Relaxed structures: R-3m Ti8C5(01-12) on Imm2 Cu2SnTe3(010)

3 cells of Ti8C5(01-12) on 4 of Cu2SnTe3(010), with [2-1-10] along [001]; the film is strained by −1.3% and −4.5% in the plane and +2.0% along its normal. The learned potential PET-MAD placed the film on the substrate, for up to three pairs of terminations. DFT then relaxed up to 6 Å on each side of the interface, with the rest of the substrate held and the rest of the film rigid, and the same atoms of each slab alone.

The interface (45 C, 16 Cu, 8 Sn, 24 Te and 72 Ti atoms), relaxed in r2SCAN+rVV10:
165
Lattice="0 6.0386 0 -17.3975 0 0 0 0 38.4" pbc="T T F"
Te -15.233 4.525 6.985
Te -10.884 4.525 6.985
Te -6.535 4.525 6.985
Te -2.185 4.525 6.985
Cu -13.058 5.583 7.694
Cu -8.708 5.583 7.694
Cu -4.359 5.583 7.694
Cu -0.009 5.583 7.694
Te -13.055 1.366 9.434
Te -8.706 1.366 9.434
Te -4.356 1.366 9.434
Te -0.007 1.366 9.434
Sn -15.23 3.203 9.389
Sn -10.881 3.203 9.389
Sn -6.532 3.203 9.389
Sn -2.182 3.203 9.389
Cu -13.048 0.004 11.62
Cu -8.698 0.004 11.62
Cu -4.349 0.004 11.62
Cu 0 0.004 11.62
Te -15.223 4.703 11.74
Te -10.873 4.703 11.74
Te -6.524 4.703 11.74
Te -2.175 4.703 11.74
Te -13.053 1.748 13.429
Te -4.348 1.738 13.413
Te -8.652 1.61 13.574
Cu -10.821 2.96 13.595
Cu -2.129 2.969 13.641
Te -17.391 1.55 13.686
Cu -15.268 2.998 13.676
Cu -6.525 3.038 13.683
Sn -12.932 0.252 15.779
Te -10.902 4.327 15.774
Te -6.334 4.48 15.822
Sn -4.246 0.495 15.933
Te -15.082 4.42 15.929
Te -2.309 4.393 15.855
Sn -8.639 0.358 16.146
Sn -0.04 0.325 16.315
Cu -2.986 3.977 18.337
Te -8.776 3.866 18.389
Cu -14.368 3.991 18.367
Te -11.718 1.058 18.498
Cu -11.673 3.896 18.533
Cu -5.882 3.962 18.526
Te -5.941 1.06 18.561
Te -0.064 3.784 18.601
Ti -10.152 5.553 20.246
C -2.943 0.936 20.347
C -14.536 3.979 20.325
C -2.994 3.974 20.309
Ti -15.945 5.474 20.322
Ti -4.366 5.512 20.29
C -14.587 0.938 20.355
Ti -13.147 2.441 20.429
C -8.779 0.963 20.473
Ti -15.97 2.442 20.517
Ti -4.399 2.446 20.463
Ti -1.571 2.433 20.467
Ti -10.177 2.467 20.523
Ti -7.358 2.465 20.509
C -8.786 4.022 20.54
Ti -13.111 5.502 20.451
Ti -7.341 5.521 20.515
Ti -1.536 5.479 20.492
Ti -14.516 0.975 22.516
Ti -2.935 0.968 22.512
Ti -14.509 3.949 22.49
Ti -2.935 3.941 22.494
Ti -8.725 0.977 22.592
C -15.976 2.461 22.606
C -13.08 2.461 22.586
C -10.184 2.468 22.618
C -7.282 2.47 22.628
C -4.388 2.465 22.585
C -1.491 2.462 22.593
Ti -8.714 3.947 22.602
C -13.098 5.481 22.59
C -7.296 5.49 22.626
C -1.507 5.473 22.599
Ti -11.654 0.966 22.702
Ti -5.847 0.975 22.717
Ti -0.061 0.972 22.657
Ti -11.655 3.958 22.692
Ti -5.842 3.962 22.706
Ti -0.053 3.953 22.703
Ti -13.056 2.465 24.705
Ti -7.245 2.467 24.736
Ti -1.452 2.456 24.707
C -11.625 0.957 24.802
C -5.806 0.958 24.809
C -0.017 0.954 24.793
Ti -15.996 2.458 24.783
Ti -10.204 2.464 24.804
Ti -4.388 2.467 24.785
C -11.623 3.972 24.799
C -5.809 3.973 24.806
C -0.02 3.971 24.794
Ti -13.044 5.481 24.792
Ti -7.234 5.486 24.812
Ti -1.444 5.489 24.79
Ti -15.983 5.486 24.87
Ti -10.19 5.484 24.876
Ti -4.378 5.479 24.87
Ti -17.372 0.933 26.904
Ti -11.573 0.933 26.904
Ti -5.774 0.933 26.904
Ti -17.375 3.995 26.905
Ti -11.575 3.995 26.905
Ti -5.776 3.995 26.905
C -15.942 2.464 26.993
C -10.142 2.464 26.993
C -4.343 2.464 26.993
C -15.941 5.483 26.984
C -13.038 5.482 26.997
C -10.142 5.483 26.984
C -7.239 5.482 26.997
C -4.343 5.483 26.984
C -1.44 5.482 26.997
Ti -14.505 0.929 27.08
Ti -8.706 0.929 27.08
Ti -2.906 0.929 27.08
Ti -14.506 4.001 27.08
Ti -8.707 4.001 27.08
Ti -2.907 4.001 27.08
Ti -15.902 5.482 29.124
Ti -10.103 5.482 29.124
Ti -4.304 5.482 29.124
C -14.478 0.951 29.184
C -8.679 0.951 29.184
C -2.88 0.951 29.184
Ti -15.916 2.462 29.151
Ti -13.05 2.461 29.21
Ti -10.117 2.462 29.151
Ti -7.251 2.461 29.21
Ti -4.318 2.462 29.151
Ti -1.452 2.461 29.21
C -14.479 3.973 29.184
C -8.679 3.973 29.184
C -2.88 3.973 29.184
Ti -13.041 5.482 29.162
Ti -7.242 5.482 29.162
Ti -1.443 5.482 29.162
Ti -14.446 0.994 31.251
Ti -11.6 0.994 31.328
Ti -8.646 0.994 31.251
Ti -5.801 0.994 31.328
Ti -2.847 0.994 31.251
Ti -0.002 0.994 31.328
Ti -14.447 3.93 31.25
Ti -11.601 3.926 31.326
Ti -8.648 3.93 31.25
Ti -5.802 3.926 31.326
Ti -2.849 3.93 31.25
Ti -0.003 3.926 31.326
C -13.015 2.46 31.365
C -7.216 2.46 31.365
C -1.417 2.46 31.365
C -13.004 5.479 31.447
C -7.205 5.479 31.447
C -1.405 5.479 31.447
C -15.938 2.461 31.454
C -10.139 2.461 31.454
C -4.34 2.461 31.454

The strained slab of R-3m Ti8C5(01-12) alone (45 C and 72 Ti atoms), relaxed in r2SCAN+rVV10:
117
Lattice="0 6.0386 0 -17.3975 0 0 0 0 25.6" pbc="T T F"
C -14.571 0.948 7.244
C -8.772 0.948 7.244
C -2.973 0.948 7.244
C -14.571 3.984 7.244
C -8.772 3.984 7.244
C -2.973 3.984 7.244
Ti -15.946 5.485 7.317
Ti -10.147 5.485 7.316
Ti -4.348 5.485 7.317
Ti -13.173 2.466 7.407
Ti -7.374 2.466 7.407
Ti -1.575 2.466 7.407
Ti -15.981 2.466 7.45
Ti -10.182 2.466 7.45
Ti -4.383 2.466 7.45
Ti -13.152 5.485 7.454
Ti -7.352 5.485 7.454
Ti -1.553 5.485 7.454
Ti -14.542 0.978 9.45
Ti -8.743 0.978 9.45
Ti -2.944 0.978 9.45
C -15.996 2.466 9.522
C -13.102 2.466 9.517
C -10.197 2.466 9.522
C -7.303 2.466 9.517
C -4.398 2.466 9.522
C -1.504 2.466 9.517
Ti -14.542 3.954 9.45
Ti -8.743 3.954 9.45
Ti -2.944 3.954 9.45
C -13.107 5.485 9.528
C -7.308 5.485 9.528
C -1.509 5.485 9.528
Ti -11.674 0.984 9.586
Ti -5.875 0.984 9.586
Ti -0.075 0.984 9.586
Ti -11.674 3.948 9.586
Ti -5.875 3.948 9.586
Ti -0.075 3.948 9.586
Ti -13.066 2.466 11.621
Ti -7.266 2.466 11.621
Ti -1.467 2.466 11.621
C -11.631 0.958 11.707
C -5.832 0.958 11.707
C -0.032 0.958 11.707
Ti -16.014 2.466 11.694
Ti -10.214 2.466 11.694
Ti -4.415 2.466 11.694
C -11.631 3.974 11.707
C -5.832 3.974 11.707
C -0.033 3.974 11.707
Ti -13.05 5.485 11.702
Ti -7.251 5.485 11.702
Ti -1.452 5.485 11.702
Ti -15.995 5.485 11.776
Ti -10.195 5.485 11.776
Ti -4.396 5.485 11.776
Ti -17.387 0.935 13.811
Ti -11.588 0.935 13.811
Ti -5.789 0.935 13.811
Ti -17.39 3.997 13.812
Ti -11.591 3.997 13.812
Ti -5.791 3.997 13.812
C -15.957 2.466 13.9
C -10.158 2.466 13.9
C -4.359 2.466 13.9
C -15.956 5.485 13.89
C -13.054 5.484 13.904
C -10.157 5.485 13.89
C -7.255 5.484 13.904
C -4.358 5.485 13.89
C -1.455 5.484 13.904
Ti -14.52 0.931 13.987
Ti -8.721 0.931 13.987
Ti -2.922 0.931 13.987
Ti -14.521 4.003 13.987
Ti -8.722 4.003 13.987
Ti -2.923 4.003 13.987
Ti -15.917 5.484 16.031
Ti -10.118 5.484 16.031
Ti -4.319 5.484 16.031
C -14.494 0.953 16.091
C -8.694 0.953 16.091
C -2.895 0.953 16.091
Ti -15.931 2.464 16.057
Ti -13.065 2.463 16.116
Ti -10.132 2.464 16.057
Ti -7.266 2.463 16.116
Ti -4.333 2.464 16.057
Ti -1.467 2.463 16.116
C -14.494 3.975 16.091
C -8.695 3.975 16.091
C -2.895 3.975 16.091
Ti -13.057 5.484 16.069
Ti -7.258 5.484 16.069
Ti -1.458 5.484 16.069
Ti -14.461 0.996 18.158
Ti -11.616 0.996 18.235
Ti -8.662 0.996 18.158
Ti -5.816 0.996 18.235
Ti -2.863 0.996 18.158
Ti -0.017 0.996 18.235
Ti -14.462 3.932 18.157
Ti -11.617 3.928 18.233
Ti -8.663 3.932 18.157
Ti -5.817 3.928 18.233
Ti -2.864 3.932 18.157
Ti -0.018 3.928 18.233
C -13.031 2.462 18.272
C -7.231 2.462 18.272
C -1.432 2.462 18.272
C -15.953 2.463 18.36
C -10.154 2.463 18.36
C -4.355 2.463 18.36
C -13.019 5.481 18.354
C -7.22 5.481 18.354
C -1.421 5.481 18.354

The interface (45 C, 16 Cu, 8 Sn, 24 Te and 72 Ti atoms), relaxed in r2SCAN+rVV10:
165
Lattice="0 6.0386 0 -17.3975 0 0 0 0 38.4" pbc="T T F"
Te -15.233 4.525 7.152
Te -10.884 4.525 7.152
Te -6.535 4.525 7.152
Te -2.185 4.525 7.152
Cu -13.058 5.583 7.861
Cu -8.708 5.583 7.861
Cu -4.359 5.583 7.861
Cu -0.009 5.583 7.861
Te -13.055 1.366 9.601
Te -8.706 1.366 9.601
Te -4.356 1.366 9.601
Te -0.007 1.366 9.601
Sn -15.23 3.203 9.556
Sn -10.881 3.203 9.556
Sn -6.532 3.203 9.556
Sn -2.182 3.203 9.556
Cu -13.048 0.004 11.787
Cu -8.698 0.004 11.787
Cu -4.349 0.004 11.787
Cu 0 0.004 11.787
Te -15.223 4.703 11.907
Te -10.873 4.703 11.907
Te -6.524 4.703 11.907
Te -2.175 4.703 11.907
Te -13.123 1.679 13.646
Te -4.366 1.791 13.578
Cu -10.888 2.845 13.646
Te -17.389 1.622 13.724
Cu -15.3 2.958 13.689
Te -8.785 1.514 13.83
Cu -6.652 2.968 13.84
Cu -2.118 3.019 13.842
Sn -12.522 5.924 15.726
Te -6.702 4.705 15.767
Te -1.854 4.703 15.797
Te -14.896 4.217 15.885
Sn -4.281 0.671 16.122
Sn -16.909 0.312 16.247
Sn -9.309 5.922 16.27
Te -10.711 3.346 16.851
Cu -9.67 1.487 18.248
Te -4.259 4.294 18.227
Cu -15.888 4.537 18.169
Te -13.232 1.329 18.279
Te -7.045 1.547 18.271
Cu -7.011 4.318 18.28
Cu -1.52 4.328 18.344
Te -1.553 1.524 18.397
Ti -11.457 3.081 19.738
Ti -11.521 5.966 20.024
C -15.852 4.45 20.104
Ti -17.304 5.959 20.111
Ti -5.698 5.962 20.149
C -10.151 1.497 20.196
Ti -17.305 2.962 20.159
Ti -5.707 2.98 20.245
C -10.073 4.519 20.18
C -15.945 1.441 20.313
Ti -14.427 2.968 20.29
Ti -8.652 3.045 20.293
C -12.92 4.448 20.255
C -7.174 4.505 20.262
C -1.338 4.475 20.333
Ti -14.439 5.926 20.311
Ti -8.651 5.985 20.266
C -4.362 1.45 20.447
Ti -2.883 2.967 20.432
C -4.315 4.478 20.447
Ti -2.869 5.977 20.386
Ti -15.849 4.459 22.311
Ti -10.063 4.506 22.325
Ti -15.834 1.441 22.449
Ti -10.056 1.482 22.393
C -14.398 2.953 22.396
C -8.634 2.989 22.399
Ti -12.976 4.458 22.424
Ti -7.195 4.501 22.449
C -14.406 5.963 22.416
C -8.634 6.012 22.392
Ti -12.973 1.436 22.51
Ti -4.238 1.447 22.542
Ti -7.188 1.474 22.533
C -2.8 2.966 22.499
Ti -4.224 4.479 22.523
Ti -1.366 4.477 22.494
C -2.793 5.986 22.477
Ti -1.365 1.456 22.575
Ti -14.384 2.943 24.517
Ti -8.603 2.963 24.519
Ti -14.384 5.994 24.525
Ti -8.602 6.012 24.516
C -15.84 1.453 24.633
C -12.951 1.451 24.635
C -10.056 1.463 24.614
C -7.168 1.466 24.648
Ti -2.773 2.947 24.591
C -12.952 4.472 24.634
C -7.156 4.485 24.638
Ti -2.773 6.006 24.587
C -4.243 1.458 24.686
C -1.338 1.457 24.674
Ti -11.515 2.946 24.721
Ti -5.725 2.946 24.742
Ti -17.298 2.95 24.742
C -1.339 4.477 24.668
Ti -17.3 6.001 24.744
Ti -11.513 6.006 24.728
Ti -5.726 6.017 24.742
Ti -15.845 1.459 26.846
Ti -12.893 1.458 26.769
Ti -10.046 1.459 26.846
Ti -7.094 1.458 26.769
Ti -4.247 1.459 26.846
Ti -1.295 1.458 26.769
C -17.274 2.966 26.841
C -11.475 2.966 26.841
C -5.676 2.966 26.841
Ti -12.903 4.478 26.849
Ti -7.104 4.478 26.849
Ti -1.305 4.478 26.849
C -17.273 5.987 26.84
C -11.474 5.987 26.84
C -5.675 5.987 26.84
Ti -15.855 4.477 26.932
Ti -10.056 4.477 26.932
Ti -4.257 4.477 26.932
Ti -17.252 2.991 28.948
Ti -11.453 2.991 28.948
Ti -5.654 2.991 28.948
Ti -17.25 5.963 28.946
Ti -11.451 5.963 28.946
Ti -5.652 5.963 28.946
C -15.804 1.457 29.032
C -10.005 1.457 29.032
C -4.205 1.457 29.032
C -12.926 4.476 29.029
C -7.127 4.476 29.029
C -1.328 4.476 29.029
Ti -14.381 2.991 29.081
Ti -8.581 2.991 29.081
Ti -2.782 2.991 29.081
C -15.818 4.477 29.054
C -10.019 4.477 29.054
C -4.22 4.477 29.054
Ti -14.379 5.965 29.083
Ti -8.58 5.965 29.083
Ti -2.781 5.965 29.083
Ti -15.783 1.459 31.088
Ti -9.984 1.459 31.088
Ti -4.185 1.459 31.088
Ti -12.946 4.476 31.091
Ti -7.146 4.476 31.091
Ti -1.347 4.476 31.091
Ti -12.971 1.456 31.228
Ti -7.172 1.456 31.228
Ti -1.373 1.456 31.228
Ti -15.763 4.477 31.157
Ti -9.963 4.477 31.157
Ti -4.164 4.477 31.157
C -14.357 2.962 31.314
C -8.557 2.962 31.314
C -2.758 2.962 31.314
C -14.358 5.99 31.315
C -8.559 5.99 31.315
C -2.759 5.99 31.315

The strained slab of R-3m Ti8C5(01-12) alone (45 C and 72 Ti atoms), relaxed in r2SCAN+rVV10:
117
Lattice="0 6.0386 0 -17.3975 0 0 0 0 25.6" pbc="T T F"
C -15.941 1.457 7.242
C -10.142 1.457 7.242
C -4.343 1.457 7.242
C -12.994 4.476 7.214
C -7.195 4.476 7.214
C -1.396 4.476 7.214
Ti -17.332 3.014 7.302
Ti -11.533 3.014 7.302
Ti -5.733 3.014 7.302
C -15.909 4.476 7.265
C -10.11 4.476 7.265
C -4.311 4.476 7.265
Ti -17.332 5.938 7.302
Ti -11.533 5.939 7.302
Ti -5.733 5.938 7.302
Ti -14.484 3.004 7.414
Ti -8.685 3.004 7.414
Ti -2.886 3.004 7.414
Ti -14.484 5.948 7.414
Ti -8.685 5.948 7.414
Ti -2.886 5.948 7.414
Ti -15.884 4.476 9.444
Ti -10.085 4.476 9.444
Ti -4.286 4.476 9.444
Ti -15.882 1.457 9.512
Ti -10.082 1.457 9.512
Ti -4.283 1.457 9.512
C -14.448 2.965 9.486
C -8.649 2.965 9.486
C -2.85 2.965 9.486
Ti -13.021 4.476 9.507
Ti -7.222 4.476 9.507
Ti -1.423 4.476 9.507
C -14.448 5.987 9.486
C -8.649 5.987 9.486
C -2.85 5.987 9.486
Ti -13.026 1.457 9.55
Ti -7.227 1.457 9.55
Ti -1.427 1.457 9.55
Ti -14.412 2.943 11.59
Ti -8.613 2.943 11.59
Ti -2.814 2.943 11.59
Ti -14.412 6.009 11.59
Ti -8.613 6.009 11.59
Ti -2.814 6.009 11.59
C -15.873 1.457 11.698
C -12.973 1.457 11.693
C -10.074 1.457 11.698
C -7.174 1.457 11.693
C -4.275 1.457 11.698
C -1.375 1.457 11.693
C -12.972 4.476 11.691
C -7.173 4.476 11.691
C -1.374 4.476 11.691
Ti -17.336 2.943 11.791
Ti -11.536 2.943 11.791
Ti -5.737 2.943 11.791
Ti -17.335 6.009 11.791
Ti -11.536 6.009 11.791
Ti -5.737 6.009 11.791
Ti -12.923 1.457 13.817
Ti -7.124 1.457 13.817
Ti -1.325 1.457 13.817
Ti -15.875 1.458 13.894
Ti -10.076 1.458 13.894
Ti -4.277 1.458 13.894
C -17.304 2.965 13.89
C -11.505 2.965 13.89
C -5.706 2.965 13.89
Ti -12.933 4.476 13.897
Ti -7.134 4.476 13.897
Ti -1.335 4.476 13.897
C -17.303 5.986 13.889
C -11.504 5.986 13.889
C -5.705 5.986 13.889
Ti -15.885 4.476 13.98
Ti -10.086 4.476 13.98
Ti -4.287 4.476 13.98
Ti -17.282 2.99 15.996
Ti -11.483 2.99 15.996
Ti -5.684 2.99 15.996
Ti -17.28 5.962 15.994
Ti -11.481 5.962 15.994
Ti -5.682 5.962 15.994
C -15.834 1.456 16.08
C -10.035 1.456 16.08
C -4.236 1.456 16.08
Ti -14.411 2.989 16.129
Ti -8.611 2.989 16.129
Ti -2.812 2.989 16.129
C -15.848 4.476 16.102
C -12.957 4.475 16.078
C -10.049 4.476 16.102
C -7.157 4.475 16.078
C -4.25 4.476 16.102
C -1.358 4.475 16.078
Ti -14.409 5.964 16.131
Ti -8.61 5.964 16.131
Ti -2.811 5.964 16.131
Ti -15.813 1.458 18.136
Ti -10.014 1.458 18.136
Ti -4.215 1.458 18.136
Ti -12.976 4.474 18.139
Ti -7.176 4.474 18.139
Ti -1.377 4.474 18.139
Ti -15.793 4.476 18.205
Ti -9.993 4.476 18.205
Ti -4.194 4.476 18.205
Ti -13.001 1.455 18.276
Ti -7.202 1.455 18.276
Ti -1.403 1.455 18.276
C -14.387 2.96 18.363
C -8.587 2.96 18.363
C -2.788 2.96 18.363
C -14.388 5.989 18.363
C -8.589 5.989 18.363
C -2.789 5.989 18.363
